Relaxed structures from a DFT study of a C vacancy near the interface of SiO2 on 4H-SiC(1-100)

They can include metastable forms and reference structures, such as a clean host or a free molecule. Learned potentials proposed many of the starting structures, and made any amorphous part.

A periodic cell (C79H4O69Si112, charge +1, net moment 1 μB), relaxed in r2SCAN:
264
Lattice="12.3112 0 0 0 10.0772 0 -0.1149 0.7693 25.09" pbc="T T T"
Si 7.622 5.166 0.183
Si 4.53 5.277 0.17
C 7.76 7.072 0.205
C 1.489 7.179 0.237
C 4.606 7.191 0.153
H 3.036 10.028 0.176
Si 10.748 5.14 0.35
Si 1.48 5.289 0.31
C 10.74 7.034 0.373
Si 6.162 7.773 1.049
Si 6.093 2.696 1.148
Si 3.029 2.783 1.126
C 9.15 4.542 1.136
C 6.075 4.578 1.059
Si 3.056 7.76 1.122
Si 12.294 2.65 1.162
Si 9.176 2.699 1.243
C 12.302 4.534 1.178
C 3.036 4.674 1.188
Si 9.211 7.759 1.197
Si 12.281 7.757 1.179
C 3.042 9.629 1.2
C 12.23 9.636 1.194
C 6.164 9.657 1.165
C 9.186 9.655 1.185
Si 1.494 0.187 2.036
Si 4.591 0.202 2.022
C 1.532 2.081 2.041
C 4.551 2.102 2.023
Si 7.658 0.192 2.095
Si 10.719 0.184 2.094
C 7.619 2.09 2.101
C 10.74 2.08 2.078
Si 6.113 5.222 2.873
Si 9.181 5.215 2.915
Si 12.282 5.198 2.946
Si 3.048 5.25 2.945
C 3.055 7.137 2.919
C 6.149 7.12 2.856
C 12.285 7.098 2.944
C 9.205 7.112 2.953
Si 1.504 2.703 3.817
Si 4.571 2.717 3.808
Si 10.738 2.704 3.834
C 1.516 4.586 3.845
C 4.587 4.601 3.812
C 7.643 4.6 3.812
C 10.729 4.59 3.82
Si 1.512 7.736 3.82
Si 7.662 7.745 3.81
Si 10.746 7.731 3.835
Si 4.604 7.751 3.779
C 1.493 9.626 3.82
C 4.593 9.64 3.809
Si 7.644 2.717 3.86
C 7.658 9.635 3.856
C 10.73 9.621 3.856
Si 3.038 0.16 4.689
Si 6.113 0.195 4.719
Si 9.199 0.184 4.736
Si 12.274 0.177 4.72
C 3.058 2.061 4.719
C 9.197 2.083 4.727
C 12.28 2.076 4.714
C 6.077 2.092 4.767
Si 1.502 5.205 5.613
Si 4.6 5.233 5.578
Si 7.676 5.247 5.582
Si 10.74 5.227 5.595
C 1.509 7.095 5.607
C 4.597 7.123 5.575
C 7.671 7.135 5.592
C 10.746 7.115 5.611
Si 2.991 2.69 6.457
Si 9.216 2.716 6.49
Si 12.267 2.706 6.477
Si 6.16 2.785 6.528
C 3.08 4.565 6.512
C 6.135 4.639 6.473
C 9.209 4.602 6.487
C 12.272 4.589 6.503
Si 3.049 7.713 6.478
Si 6.132 7.746 6.477
Si 12.277 7.733 6.504
Si 9.211 7.751 6.495
C 3.006 9.591 6.46
C 6.12 9.649 6.487
C 9.206 9.638 6.508
C 12.271 9.623 6.496
Si 4.532 10.17 7.339
C 1.499 2.061 7.365
C 7.67 2.084 7.375
C 10.753 2.087 7.402
Si 1.489 10.24 7.375
Si 7.668 10.267 7.381
Si 10.746 10.263 7.401
Si 6.142 5.259 8.244
C 6.154 7.138 8.249
Si 3.058 5.229 8.294
Si 9.22 5.237 8.268
Si 12.266 5.228 8.287
C -0.034 7.119 8.291
C 3.064 7.115 8.269
C 9.217 7.128 8.271
Si 4.662 2.77 9.029
Si 1.495 2.706 9.128
Si 7.693 2.721 9.136
C 1.497 4.591 9.15
C 7.667 4.606 9.102
Si 4.626 7.727 9.146
C 4.595 9.617 9.121
C 7.687 9.641 9.147
Si 10.764 2.719 9.192
C 4.624 4.632 9.165
C 10.736 4.609 9.215
Si 1.515 7.743 9.159
Si 7.688 7.758 9.16
Si 10.736 7.752 9.192
C 1.505 9.631 9.155
C 10.761 9.641 9.179
C 3.101 2.061 9.84
C 6.126 2.071 9.929
C 9.214 2.085 10.031
Si 3.066 10.235 9.999
Si 6.136 10.264 9.988
C 0.001 2.1 10.105
Si -0.019 10.272 10.09
Si 9.225 10.278 10.056
Si 1.49 5.241 10.923
Si 7.66 5.246 10.852
C 1.524 7.131 10.933
C 4.672 7.124 10.931
C 7.689 7.141 10.94
Si 4.659 5.235 10.993
Si 10.729 5.264 11.028
C 10.718 7.155 10.999
Si 3.069 2.712 11.575
Si 6.072 2.687 11.702
C 3.047 4.596 11.735
Si 9.226 2.693 11.805
C 9.131 4.567 11.781
Si 3.115 7.706 11.775
Si -0.024 7.768 11.818
Si 6.182 7.81 11.835
C 3.081 9.579 11.782
C 6.144 9.683 11.754
C 9.228 9.7 11.841
Si -0.003 2.761 11.924
C 6.216 4.557 11.85
C -0.035 4.654 11.93
Si 9.183 7.823 11.886
C -0.013 9.63 11.883
C 1.631 2.054 12.611
C 4.528 2.095 12.568
C 7.611 2.12 12.619
Si 4.599 10.283 12.645
C 10.751 2.093 12.721
Si 1.577 10.226 12.685
Si 7.654 10.331 12.673
Si 10.769 10.296 12.801
O 8.703 4.946 13.151
O 3.288 6.931 13.225
O 12.249 7.107 13.317
Si 7.158 4.453 13.527
Si 2.999 5.339 13.452
O 6.383 7.502 13.46
O 8.973 7.566 13.513
Si 0.088 5.509 13.627
H 10.689 2.485 13.747
O 2.14 2.535 13.903
O 7.295 2.834 13.867
Si 3.78 2.779 14.109
H 4.631 9.831 14.05
O 1.574 5.247 14.194
O 1.733 9.725 14.213
O 7.607 9.725 14.186
O 4.023 4.405 14.309
Si 7.655 8.094 14.346
O 10.82 9.826 14.366
O 11.385 5.086 14.803
O 6.652 5.128 14.863
O 4.201 2.075 15.471
O 2.793 7.741 15.732
Si 1.761 9 15.662
O 7.644 7.814 15.935
O 0.236 8.517 15.947
Si 11.186 9.406 15.899
Si 11.331 4.681 16.373
Si 6.108 5.164 16.387
O 5.072 6.41 16.446
O 11.018 3.093 16.451
O 9.951 8.668 16.599
O 2.279 10.1 16.745
O 11.517 0.612 16.802
Si 3.985 7.528 16.828
Si 4.195 2.837 16.907
O 5.486 3.78 16.944
O 2.951 3.858 17.069
O 0.449 4.931 17.134
O 10.118 5.454 17.087
O 4.623 9.028 17.087
Si 8.503 8.351 17.247
O 7.417 5.271 17.276
Si 11.698 2.033 17.472
O 0.938 2.423 17.708
Si 3.587 10.15 17.718
Si 1.535 3.926 17.829
O 4.171 1.573 17.924
Si 8.797 5.534 18.023
O 7.772 9.64 17.959
O 3.25 7.104 18.214
O 8.674 7.144 18.352
O 11.032 2.144 18.932
O 8.895 4.367 19.162
O 3.185 9.594 19.189
O 1.82 4.331 19.366
Si 8.017 10.207 19.497
Si 3.332 8.015 19.556
O 9.591 9.79 19.614
O 7.891 1.788 19.783
O 4.813 7.773 20.148
Si 8.563 3.246 20.322
O 11.69 8.153 20.345
Si 11.283 2.159 20.533
O 2.084 7.608 20.473
O 7.013 9.316 20.469
Si 10.672 9.374 20.738
Si 1.211 4.334 20.863
O 0.207 3.076 21.013
O 11.539 10.716 21.046
O 9.908 2.787 21.107
O 0.393 5.73 21.056
Si 0.608 7.338 21.064
Si 6.11 8.069 21.062
O 6.935 6.677 21.24
O 7.784 4.176 21.444
O 2.441 4.138 21.94
O 9.675 8.982 21.944
Si 7.798 5.645 22.16
O 9.238 6.425 22.36
O 5.494 8.346 22.529
O 0.611 7.888 22.576
Si 9.373 7.896 23.065
O 2.93 8.961 23.115
Si 2.744 4.499 23.485
Si 1.398 8.787 23.638
Si 4.47 8.929 23.606
O 7.304 5.469 23.714
O 0.761 10.301 23.688
O 4.952 10.497 23.748
O 4.093 5.411 23.757
O 7.635 0.9 23.862
O 10.484 0.88 23.896
O 1.457 5.41 23.908
O 7.999 8.25 23.908
H 10.69 5.485 24.033
O 10.649 8.129 24.049
Si 11.977 1.036 24.562
Si 6.161 1.119 24.556
Si 9.058 1.208 24.603
O 2.861 3.256 24.574
O -0.091 2.654 24.776
O 5.954 2.729 24.763
O 9.053 2.828 24.835

A periodic cell (C79H4O69Si112, charge +2), relaxed in r2SCAN:
264
Lattice="12.3112 0 0 0 10.0772 0 -0.1149 0.7693 25.09" pbc="T T T"
C 4.61 7.196 0.147
Si 7.627 5.172 0.172
Si 4.534 5.284 0.159
C 7.766 7.077 0.199
C 1.495 7.186 0.232
H 3.039 10.035 0.169
Si 10.755 5.148 0.339
Si 1.485 5.297 0.301
C 10.746 7.04 0.367
Si 6.167 7.778 1.036
Si 6.1 2.701 1.131
Si 3.033 2.792 1.113
C 9.157 4.547 1.128
C 6.08 4.583 1.052
Si 3.061 7.767 1.11
Si 9.189 2.705 1.223
Si 12.301 2.659 1.154
C -0.004 4.542 1.174
C 3.041 4.682 1.183
Si 9.218 7.764 1.188
Si 12.288 7.765 1.17
C 3.048 9.636 1.194
C 12.24 9.644 1.191
C 6.171 9.662 1.156
C 9.196 9.66 1.177
Si 1.502 0.198 2.03
Si 4.599 0.208 2.005
C 1.539 2.092 2.039
C 4.556 2.108 2.01
Si 7.669 0.193 2.078
Si 10.728 0.191 2.085
C 7.631 2.091 2.078
C 10.748 2.086 2.073
Si 6.116 5.226 2.859
Si 9.188 5.22 2.903
Si 12.284 5.209 2.936
Si 3.049 5.261 2.933
C 3.058 7.146 2.914
C 6.152 7.124 2.85
C 9.211 7.115 2.949
C 12.291 7.109 2.942
Si 1.504 2.719 3.807
Si 4.574 2.727 3.781
Si 7.667 2.719 3.823
Si 10.746 2.711 3.824
C 1.517 4.603 3.843
C 4.59 4.609 3.804
C 7.647 4.601 3.803
C 10.732 4.598 3.817
Si 7.668 7.741 3.798
Si 10.752 7.739 3.829
Si 1.518 7.752 3.81
Si 4.608 7.755 3.765
C 1.506 9.642 3.823
C 4.599 9.646 3.802
C 7.671 9.63 3.848
C 10.74 9.628 3.852
Si 3.053 0.181 4.68
Si 6.127 0.183 4.69
Si 9.209 0.185 4.728
Si 12.282 0.187 4.716
C 3.067 2.08 4.718
C 6.095 2.08 4.712
C 9.203 2.085 4.721
C 12.286 2.087 4.713
Si 1.491 5.235 5.604
Si 4.591 5.235 5.565
Si 7.677 5.234 5.573
Si 10.739 5.235 5.588
C 1.516 7.129 5.609
C 4.6 7.129 5.572
C 7.668 7.127 5.591
C 10.749 7.123 5.609
Si 2.943 2.754 6.428
Si 6.22 2.75 6.422
Si 9.224 2.718 6.481
Si 12.263 2.719 6.474
C 3.066 4.601 6.504
C 6.11 4.597 6.475
C 9.206 4.602 6.485
C 12.27 4.603 6.501
Si 3.06 7.726 6.483
Si 6.136 7.729 6.473
Si 9.214 7.747 6.494
Si 12.277 7.746 6.507
C -0.028 9.636 6.498
C 9.214 9.637 6.504
C 3.045 9.652 6.479
C 6.138 9.652 6.48
C 1.502 2.079 7.372
C 7.66 2.079 7.368
C 10.752 2.091 7.403
Si 4.592 10.108 7.361
Si 1.494 10.258 7.387
Si 7.688 10.259 7.383
Si 10.753 10.266 7.403
Si 6.136 5.235 8.244
C 6.147 7.123 8.245
Si 3.041 5.233 8.293
Si 9.215 5.237 8.269
Si 12.257 5.234 8.288
C -0.038 7.124 8.291
C 3.062 7.123 8.272
C 9.213 7.127 8.27
Si 1.473 2.714 9.144
Si 4.596 2.742 9.141
Si 7.681 2.723 9.137
C 4.607 4.601 9.15
C 7.659 4.602 9.101
Si 4.623 7.714 9.15
C 4.598 9.629 9.13
C 7.685 9.636 9.148
Si 10.753 2.721 9.197
C 1.488 4.595 9.155
C 10.728 4.61 9.216
Si 1.506 7.745 9.166
Si 7.685 7.75 9.163
Si 10.732 7.752 9.197
C 1.5 9.634 9.159
C 10.758 9.642 9.18
C 3.057 2.047 9.888
C 6.112 2.068 9.935
C 9.199 2.083 10.028
Si 3.048 10.223 10.023
Si 6.144 10.259 10.007
C -0.015 2.102 10.114
Si -0.027 10.273 10.1
Si 9.224 10.275 10.062
Si 1.478 5.242 10.934
Si 7.652 5.242 10.857
C 1.518 7.131 10.937
C 4.665 7.118 10.928
C 7.683 7.137 10.94
Si 4.649 5.224 11.006
Si 10.721 5.263 11.033
C 10.712 7.154 11
Si 3.044 2.709 11.62
Si 6.061 2.684 11.726
C 3.036 4.593 11.744
Si 9.216 2.689 11.808
C 9.122 4.564 11.782
Si 3.106 7.7 11.784
Si -0.033 7.768 11.825
Si 6.18 7.804 11.843
C 3.076 9.572 11.793
C 6.138 9.678 11.762
C 9.223 9.697 11.844
Si -0.017 2.761 11.941
C 6.207 4.553 11.854
C -0.044 4.654 11.936
Si 9.178 7.82 11.892
C -0.019 9.63 11.888
C 1.613 2.047 12.642
C 4.516 2.089 12.586
C 7.605 2.114 12.624
C 10.736 2.089 12.727
Si 1.567 10.218 12.704
Si 4.593 10.276 12.662
Si 7.652 10.325 12.684
Si 10.762 10.292 12.813
O 8.694 4.944 13.15
O 3.292 6.926 13.228
O 12.241 7.107 13.32
Si 7.153 4.453 13.54
Si 2.992 5.338 13.468
O 6.38 7.495 13.461
O 8.966 7.56 13.514
Si 0.076 5.51 13.638
H 10.669 2.483 13.753
O 2.13 2.532 13.93
O 7.287 2.83 13.868
Si 3.772 2.774 14.138
H 4.629 9.818 14.063
O 1.564 5.248 14.197
O 1.734 9.707 14.222
O 7.602 9.717 14.192
O 4.016 4.4 14.316
Si 7.651 8.086 14.357
O 10.819 9.818 14.37
O 11.371 5.083 14.805
O 6.638 5.125 14.868
O 4.21 2.067 15.488
O 2.793 7.73 15.739
Si 1.76 8.988 15.679
O 7.639 7.805 15.94
Si 11.183 9.399 15.909
O 0.232 8.509 15.952
Si 11.329 4.677 16.38
Si 6.109 5.159 16.403
O 11.015 3.09 16.451
O 5.072 6.403 16.457
O 9.944 8.659 16.597
O 11.513 0.609 16.802
Si 3.984 7.52 16.841
O 2.279 10.093 16.753
Si 4.2 2.829 16.929
O 5.491 3.773 16.957
O 2.955 3.851 17.073
O 0.455 4.927 17.121
O 10.125 5.456 17.098
O 4.62 9.02 17.096
O 7.43 5.263 17.27
Si 8.499 8.346 17.256
Si 11.695 2.03 17.473
O 0.936 2.419 17.703
Si 3.585 10.141 17.733
Si 1.535 3.922 17.827
O 4.171 1.564 17.939
Si 8.802 5.53 18.031
O 7.768 9.638 17.957
O 3.246 7.094 18.222
O 8.669 7.14 18.359
O 11.032 2.144 18.933
O 8.897 4.364 19.169
O 3.179 9.584 19.199
O 1.811 4.332 19.363
Si 8.018 10.205 19.495
Si 3.329 8.004 19.565
O 9.592 9.786 19.606
O 7.892 1.784 19.784
O 4.813 7.766 20.153
Si 8.565 3.24 20.325
O 11.688 8.146 20.343
Si 11.285 2.154 20.534
O 2.084 7.594 20.483
O 7.015 9.314 20.467
Si 10.673 9.371 20.73
Si 1.206 4.331 20.86
O 0.209 3.069 21.017
O 11.542 10.709 21.043
O 9.909 2.779 21.112
O 0.386 5.724 21.063
Si 0.603 7.331 21.064
Si 6.115 8.065 21.056
O 6.943 6.674 21.235
O 7.787 4.17 21.449
O 2.442 4.139 21.933
O 9.673 8.984 21.939
Si 7.802 5.642 22.154
O 9.241 6.423 22.367
O 5.506 8.342 22.53
O 0.606 7.889 22.576
Si 9.375 7.898 23.058
O 2.936 8.96 23.108
Si 2.746 4.502 23.473
Si 1.403 8.79 23.625
Si 4.476 8.93 23.593
O 7.302 5.47 23.71
O 0.776 10.308 23.686
O 4.956 10.499 23.741
O 4.096 5.414 23.752
O 7.644 0.905 23.855
O 10.497 0.882 23.89
O 1.462 5.414 23.904
O 8.004 8.259 23.908
H 10.701 5.487 24.024
O 10.652 8.137 24.046
Si 6.168 1.123 24.54
Si 11.989 1.043 24.552
Si 9.069 1.212 24.588
O 2.864 3.261 24.568
O -0.081 2.662 24.773
O 5.958 2.732 24.751
O 9.071 2.833 24.82

A periodic cell (C79H4O69Si112, charge +2), relaxed in HSE06:
264
Lattice="12.3112 0 0 0 10.0772 0 -0.1149 0.7693 25.09" pbc="T T T"
Si 7.628 5.17 0.185
Si 4.531 5.282 0.173
C 7.77 7.075 0.206
C 1.496 7.184 0.249
C 4.613 7.194 0.161
H 3.041 10.029 0.184
Si 1.485 5.295 0.318
Si 10.753 5.146 0.36
C 10.746 7.038 0.378
Si 6.171 7.772 1.049
Si 6.101 2.698 1.146
Si 3.033 2.792 1.124
C 9.154 4.544 1.144
C 6.079 4.58 1.063
Si 3.063 7.763 1.124
Si 9.189 2.701 1.242
Si 12.301 2.652 1.17
C -0.004 4.537 1.189
C 3.04 4.681 1.196
Si 9.219 7.758 1.204
Si 12.287 7.761 1.185
C 3.049 9.632 1.208
C 12.241 9.64 1.21
C 6.173 9.657 1.173
C 9.196 9.655 1.197
Si 1.504 0.194 2.043
Si 4.599 0.204 2.017
C 4.555 2.104 2.019
Si 7.669 0.189 2.093
Si 10.728 0.187 2.1
C 1.541 2.088 2.05
C 7.63 2.087 2.091
C 10.748 2.082 2.086
Si 6.116 5.223 2.867
Si 9.187 5.216 2.914
Si 12.285 5.205 2.947
Si 3.048 5.258 2.944
C 3.059 7.143 2.925
C 6.154 7.12 2.86
C 9.212 7.11 2.961
C 12.291 7.104 2.953
Si 1.506 2.716 3.815
Si 4.574 2.725 3.787
Si 7.666 2.716 3.833
Si 10.746 2.708 3.833
C 4.59 4.606 3.811
C 7.645 4.598 3.812
C 10.731 4.594 3.824
Si 1.518 7.749 3.819
Si 7.668 7.737 3.807
Si 10.753 7.734 3.838
Si 4.609 7.752 3.773
C 1.506 9.638 3.832
C 4.599 9.643 3.811
C 1.518 4.6 3.852
C 7.671 9.627 3.858
C 10.74 9.624 3.863
Si 3.053 0.178 4.685
Si 6.126 0.181 4.696
Si 9.21 0.182 4.734
Si 12.282 0.185 4.722
C 3.069 2.077 4.724
C 6.093 2.077 4.718
C 9.203 2.081 4.725
C 12.287 2.084 4.717
Si 1.492 5.233 5.609
Si 4.591 5.234 5.569
Si 7.676 5.232 5.578
Si 10.739 5.232 5.593
C 1.516 7.126 5.614
C 4.601 7.127 5.576
C 7.669 7.124 5.596
C 10.749 7.119 5.615
Si 6.22 2.75 6.424
Si 2.941 2.754 6.429
Si 9.225 2.715 6.482
Si 12.263 2.716 6.474
C 3.066 4.599 6.506
C 6.11 4.595 6.476
C 9.206 4.599 6.486
C 12.27 4.6 6.502
Si 3.06 7.723 6.484
Si 6.137 7.727 6.474
Si 9.215 7.745 6.496
Si 12.277 7.744 6.509
C -0.028 9.633 6.5
C 9.216 9.635 6.506
C 3.045 9.65 6.48
C 6.138 9.651 6.482
C 1.503 2.076 7.368
C 7.66 2.076 7.364
C 10.752 2.088 7.401
Si 4.592 10.097 7.359
Si 1.493 10.256 7.386
Si 7.689 10.258 7.381
Si 10.754 10.264 7.401
Si 6.135 5.235 8.241
C 6.147 7.121 8.243
Si 3.04 5.232 8.291
Si 9.216 5.235 8.265
Si 12.255 5.232 8.286
C -0.038 7.121 8.29
C 3.062 7.121 8.271
C 9.214 7.124 8.268
Si 1.472 2.711 9.136
Si 4.596 2.739 9.122
Si 7.682 2.722 9.129
C 1.486 4.593 9.148
C 4.607 4.599 9.142
C 7.66 4.6 9.093
Si 4.624 7.712 9.146
C 4.598 9.627 9.124
C 7.686 9.635 9.141
Si 10.754 2.719 9.19
C 10.727 4.608 9.212
Si 1.505 7.742 9.161
Si 7.686 7.748 9.157
Si 10.731 7.75 9.193
C 1.5 9.631 9.154
C 10.759 9.64 9.175
C 3.059 2.043 9.87
C 6.11 2.065 9.917
C 9.199 2.081 10.016
Si 3.048 10.221 10.014
Si 6.146 10.259 9.994
C -0.014 2.098 10.104
Si -0.027 10.27 10.095
Si 9.225 10.275 10.052
Si 7.653 5.24 10.845
Si 1.475 5.239 10.924
C 1.517 7.128 10.929
C 4.668 7.116 10.921
C 7.682 7.136 10.93
Si 4.649 5.222 10.992
Si 10.717 5.26 11.025
C 10.709 7.152 10.992
Si 3.043 2.706 11.599
Si 6.062 2.682 11.705
C 3.035 4.589 11.725
C 6.139 9.681 11.746
Si 9.216 2.688 11.793
C 6.206 4.55 11.835
C 9.119 4.564 11.779
Si 3.107 7.696 11.771
Si -0.034 7.763 11.815
Si 6.183 7.807 11.832
C 3.078 9.57 11.78
C 9.224 9.699 11.832
Si -0.014 2.756 11.926
C -0.046 4.649 11.925
Si 9.175 7.823 11.879
C -0.018 9.627 11.881
C 1.618 2.048 12.63
C 4.515 2.091 12.565
C 7.604 2.119 12.609
Si 4.594 10.28 12.643
C 10.738 2.088 12.71
Si 1.57 10.217 12.693
Si 7.652 10.33 12.664
Si 10.764 10.292 12.802
O 8.688 4.941 13.126
O 3.291 6.92 13.21
O 12.234 7.098 13.305
Si 2.989 5.335 13.445
O 6.384 7.51 13.449
Si 7.15 4.448 13.517
O 8.962 7.568 13.498
Si 0.075 5.506 13.627
H 10.671 2.48 13.734
O 7.291 2.829 13.838
O 2.131 2.537 13.896
H 4.636 9.83 14.045
Si 3.768 2.779 14.115
O 1.565 5.247 14.174
O 1.748 9.709 14.21
O 7.602 9.729 14.171
O 4.009 4.401 14.292
Si 7.653 8.103 14.34
O 10.821 9.828 14.361
O 6.621 5.119 14.839
O 11.386 5.081 14.807
O 4.201 2.082 15.469
O 2.796 7.735 15.737
Si 1.77 8.996 15.669
O 7.65 7.832 15.923
O 0.24 8.529 15.939
Si 11.188 9.413 15.899
Si 11.344 4.676 16.382
Si 6.11 5.16 16.378
O 5.075 6.404 16.448
O 11.028 3.092 16.451
O 9.953 8.675 16.593
O 2.296 10.096 16.74
O 11.517 0.62 16.791
Si 3.99 7.522 16.833
Si 4.208 2.831 16.915
O 5.495 3.778 16.938
O 2.962 3.842 17.088
O 0.466 4.922 17.128
O 10.139 5.447 17.104
O 4.63 9.018 17.079
O 7.444 5.264 17.222
Si 8.507 8.355 17.244
Si 11.702 2.033 17.473
O 0.94 2.419 17.709
Si 3.603 10.141 17.714
Si 1.542 3.917 17.837
O 4.199 1.559 17.913
Si 8.8 5.529 18.009
O 7.781 9.639 17.964
O 3.261 7.105 18.219
O 8.669 7.137 18.33
O 11.039 2.14 18.931
O 8.864 4.368 19.151
O 3.202 9.595 19.182
O 1.815 4.326 19.372
Si 8.011 10.209 19.502
Si 3.337 8.019 19.558
O 9.579 9.789 19.637
O 7.882 1.789 19.786
O 4.81 7.771 20.162
Si 8.549 3.251 20.316
O 11.693 8.171 20.365
Si 11.276 2.171 20.532
O 2.082 7.631 20.468
O 7.004 9.319 20.468
Si 10.668 9.385 20.753
Si 1.206 4.341 20.866
O 0.193 3.093 21.017
O 11.523 0.655 21.057
O 9.9 2.804 21.091
O 0.406 5.745 21.057
Si 0.614 7.352 21.067
Si 6.107 8.074 21.065
O 6.934 6.687 21.257
O 7.78 4.185 21.443
O 2.431 4.144 21.95
O 9.683 8.981 21.965
Si 7.794 5.648 22.164
O 9.232 6.425 22.38
O 5.496 8.36 22.534
O 0.629 7.891 22.584
Si 9.375 7.893 23.077
O 2.937 8.977 23.139
Si 2.741 4.505 23.489
Si 1.406 8.792 23.644
Si 4.477 8.938 23.611
O 7.306 5.469 23.723
O 0.768 10.303 23.707
O 4.089 5.415 23.769
O 4.962 10.501 23.764
O 7.647 0.904 23.881
O 10.495 0.878 23.92
O 1.459 5.412 23.924
O 8.009 8.251 23.934
H 10.691 5.489 24.044
O 10.647 8.115 24.069
Si 11.986 1.039 24.575
Si 6.173 1.122 24.562
Si 9.069 1.21 24.614
O 2.862 3.265 24.581
O -0.082 2.654 24.794
O 5.961 2.728 24.77
O 9.072 2.828 24.841
